Relaxed structures: P63/mmc Re(10-10) on C2/c LiTa3O8(010)

4 cells of Re(10-10) on 1 of LiTa3O8(010), with [1-213] along [001]; the film is strained by +1.2% and −4.8% in the plane and +1.5% along its normal. The learned potential PET-MAD placed the film on the substrate, for up to three pairs of terminations. DFT then relaxed up to 6 Å on each side of the interface, with the rest of the substrate held and the rest of the film rigid, and the same atoms of each slab alone.

The interface (8 Li, 64 O, 40 Re and 24 Ta atoms), relaxed in r2SCAN+rVV10:
136
Lattice="5.0269 0 0 -0.1262 9.3838 0 0 0 48" pbc="T T F"
O 1.967 3.481 7.12
O 0.41 5.913 7.115
O 0.037 1.091 7.21
O 2.349 8.294 7.207
Li 3.706 4.686 7.552
Ta 3.769 -0.001 7.992
Ta 1.111 2.512 8.299
Ta 1.274 6.874 8.295
O 2.673 1.277 8.793
O 4.499 3.36 8.785
O 2.914 6.025 8.783
O 4.742 8.112 8.796
O 1.991 3.361 9.939
O 0.398 6.023 9.936
O 0.17 1.155 10.049
O 2.217 8.232 10.046
Ta 3.628 2.515 10.383
Ta 3.787 6.867 10.377
Li 1.197 4.691 11.179
Ta 1.13 9.382 11.256
O 2.812 1.161 11.485
O 4.603 8.223 11.482
O 4.469 3.626 11.612
O 2.945 5.76 11.61
O 0.494 1.093 12.821
O 1.894 8.291 12.821
O 2.084 3.596 13.03
O 0.304 5.787 13.03
Ta 3.707 4.692 13.14
Li 3.77 0 13.268
Ta 1.211 2.254 14.098
Ta 1.176 7.13 14.098
O 4.569 3.444 14.379
O 2.845 5.94 14.379
O 2.831 1.353 14.518
O 4.583 8.031 14.518
O 0.317 1.353 15.667
O 2.07 8.031 15.667
O 2.056 3.444 15.805
O 0.331 5.94 15.805
Ta 3.725 2.254 16.087
Ta 3.689 7.13 16.087
Li 1.257 0 16.916
Ta 1.194 4.692 17.044
O 4.597 3.596 17.154
O 2.817 5.787 17.154
O 3.007 1.093 17.363
O 4.407 8.291 17.363
O 1.957 3.599 18.571
O 0.43 5.785 18.571
O 0.367 1.096 18.78
O 2.021 8.288 18.78
Ta 3.77 0 18.89
Li 3.707 4.692 19.018
Ta 1.239 2.438 19.847
Ta 1.148 6.946 19.847
O 2.908 1.248 20.129
O 4.506 8.136 20.129
O 4.646 3.339 20.268
O 2.768 6.045 20.268
O 2.133 3.339 21.416
O 0.254 6.045 21.416
O 0.394 1.248 21.555
O 1.993 8.136 21.555
Ta 3.753 2.438 21.837
Ta 3.662 6.946 21.837
Li 1.194 4.692 22.666
Ta 1.257 0 22.794
O 2.88 1.096 22.904
O 4.534 8.288 22.904
O 4.47 3.599 23.113
O 2.944 5.785 23.113
O 0.468 1.098 24.288
O 1.875 8.287 24.337
O 2.111 3.609 24.505
Ta 3.736 4.745 24.649
O 0.319 5.81 24.558
Li 3.664 9.308 24.717
Ta 1.234 2.268 25.516
Ta 1.198 7.156 25.659
O 2.837 1.289 25.913
O 4.609 3.439 25.859
O 2.852 5.929 25.902
O 4.605 8.026 26.084
O 0.393 1.316 27.095
O 2.14 8.054 27.189
O 2.084 3.349 27.283
O 0.308 5.949 27.345
Ta 3.746 2.14 27.434
Ta 3.739 7.132 27.718
Li 1.386 0.042 28.226
Ta 1.065 4.524 28.446
O 4.464 3.511 28.646
O 2.736 5.777 28.614
O 3.212 1.101 28.86
O 4.659 8.267 28.936
Re 4.33 0.436 30.523
Re 3.285 2.919 30.665
Re 1.991 5.333 30.673
Re 0.626 7.639 30.755
Re 0.749 2.871 31.447
Re 1.885 0.56 31.5
Re 4.518 5.255 31.501
Re 3.103 7.612 31.567
Re 3.868 1.72 32.955
Re 2.568 4.062 32.984
Re 1.299 6.418 33.112
Re 0.018 8.781 33.055
Re 1.354 1.749 33.891
Re 0.037 4.054 33.866
Re 3.811 6.417 33.886
Re 2.513 8.775 33.895
Re 3.231 2.909 35.447
Re 4.507 0.568 35.477
Re 1.937 5.244 35.474
Re 0.647 7.598 35.485
Re 1.995 0.555 36.306
Re 0.707 2.901 36.306
Re 4.446 5.247 36.306
Re 3.157 7.593 36.306
Re 3.866 1.726 37.901
Re 2.578 4.072 37.901
Re 1.29 6.418 37.901
Re 0.001 8.764 37.901
Re 1.353 1.73 38.747
Re 0.065 4.075 38.747
Re 3.803 6.421 38.747
Re 2.515 8.767 38.747
Re 4.511 0.559 40.33
Re 3.222 2.905 40.33
Re 1.934 5.251 40.33
Re 0.646 7.597 40.33
Re 1.999 0.555 41.018
Re 0.711 2.901 41.018
Re 4.449 5.247 41.018
Re 3.161 7.593 41.018

The slab of C2/c LiTa3O8(010) alone (8 Li, 64 O and 24 Ta atoms), relaxed in r2SCAN+rVV10:
96
Lattice="5.0269 0 0 -0.1262 9.3838 0 0 0 35.84" pbc="T T F"
O 1.967 3.481 7.072
O 0.41 5.913 7.066
O 0.037 1.091 7.162
O 2.349 8.294 7.159
Li 3.706 4.686 7.504
Ta 3.769 -0.001 7.944
Ta 1.274 6.874 8.246
Ta 1.111 2.512 8.25
O 2.673 1.277 8.745
O 4.499 3.36 8.737
O 2.914 6.025 8.734
O 4.742 8.112 8.748
O 1.991 3.361 9.891
O 0.398 6.023 9.888
O 0.17 1.155 10.001
O 2.217 8.232 9.998
Ta 3.628 2.515 10.335
Ta 3.787 6.867 10.329
Li 1.197 4.691 11.13
Ta 1.13 9.382 11.208
O 2.812 1.161 11.436
O 4.603 8.223 11.433
O 4.469 3.626 11.564
O 2.945 5.76 11.562
O 0.494 1.093 12.773
O 1.894 8.291 12.773
O 2.084 3.596 12.982
O 0.304 5.787 12.982
Ta 3.707 4.692 13.092
Li 3.77 0 13.22
Ta 1.211 2.254 14.049
Ta 1.176 7.13 14.049
O 4.569 3.444 14.331
O 2.845 5.94 14.331
O 2.831 1.353 14.47
O 4.583 8.031 14.47
O 0.317 1.353 15.618
O 2.07 8.031 15.618
O 2.056 3.444 15.757
O 0.331 5.94 15.757
Ta 3.725 2.254 16.039
Ta 3.689 7.13 16.039
Li 1.257 0 16.868
Ta 1.194 4.692 16.996
O 4.597 3.596 17.106
O 2.817 5.787 17.106
O 3.007 1.093 17.315
O 4.407 8.291 17.315
O 1.957 3.599 18.523
O 0.43 5.785 18.523
O 0.367 1.096 18.732
O 2.021 8.288 18.732
Ta 3.77 0 18.842
Li 3.707 4.692 18.97
Ta 1.239 2.438 19.799
Ta 1.148 6.946 19.799
O 2.908 1.248 20.081
O 4.506 8.136 20.081
O 4.646 3.339 20.22
O 2.768 6.045 20.22
O 2.133 3.339 21.368
O 0.254 6.045 21.368
O 0.394 1.248 21.507
O 1.993 8.136 21.507
Ta 3.753 2.438 21.788
Ta 3.662 6.946 21.788
Li 1.194 4.692 22.618
Ta 1.257 0 22.746
O 2.88 1.096 22.856
O 4.534 8.288 22.856
O 4.47 3.599 23.065
O 2.944 5.785 23.065
O 0.5 1.077 24.271
O 1.888 8.306 24.27
O 2.161 3.524 24.403
O 0.227 5.858 24.403
Ta 3.707 4.691 24.61
Li 3.77 0 24.667
Ta 1.352 2.169 25.514
Ta 1.037 7.214 25.513
O 2.987 1.328 25.942
O 4.822 3.564 25.858
O 2.593 5.818 25.859
O 4.428 8.054 25.941
O 0.473 1.326 27.106
O 2.307 3.4 27.085
O 0.082 5.983 27.086
O 1.915 8.056 27.106
Ta 3.868 2.185 27.598
Ta 3.548 7.198 27.597
Ta 1.195 4.692 27.845
Li 1.128 9.38 28.354
O 4.941 3.612 28.661
O 2.476 5.771 28.661
O 3.014 1.222 28.78
O 4.403 8.162 28.778

The strained slab of P63/mmc Re(10-10) alone (40 Re atoms), relaxed in r2SCAN+rVV10:
40
Lattice="5.0269 0 0 -0.1262 9.3838 0 0 0 24" pbc="T T F"
Re 4.602 0.539 6.841
Re 3.314 2.885 6.841
Re 2.026 5.231 6.841
Re 0.737 7.577 6.841
Re 2.088 0.541 7.56
Re 0.799 2.887 7.56
Re 4.538 5.233 7.56
Re 3.25 7.579 7.56
Re 3.957 1.712 9.143
Re 2.669 4.058 9.143
Re 1.381 6.404 9.143
Re 0.092 8.75 9.143
Re 1.444 1.713 9.984
Re 0.156 4.059 9.984
Re 3.895 6.405 9.984
Re 2.607 8.751 9.984
Re 4.602 0.54 11.581
Re 3.314 2.886 11.581
Re 2.026 5.232 11.581
Re 0.737 7.577 11.581
Re 2.088 0.54 12.411
Re 0.8 2.886 12.411
Re 4.539 5.232 12.411
Re 3.25 7.578 12.411
Re 3.959 1.711 14.006
Re 2.671 4.057 14.006
Re 1.383 6.403 14.006
Re 0.094 8.749 14.006
Re 1.446 1.715 14.852
Re 0.158 4.061 14.852
Re 3.896 6.407 14.852
Re 2.608 8.753 14.852
Re 4.604 0.545 16.436
Re 3.316 2.891 16.436
Re 2.027 5.237 16.436
Re 0.739 7.582 16.436
Re 2.092 0.54 17.124
Re 0.804 2.886 17.124
Re 4.542 5.232 17.124
Re 3.254 7.578 17.124
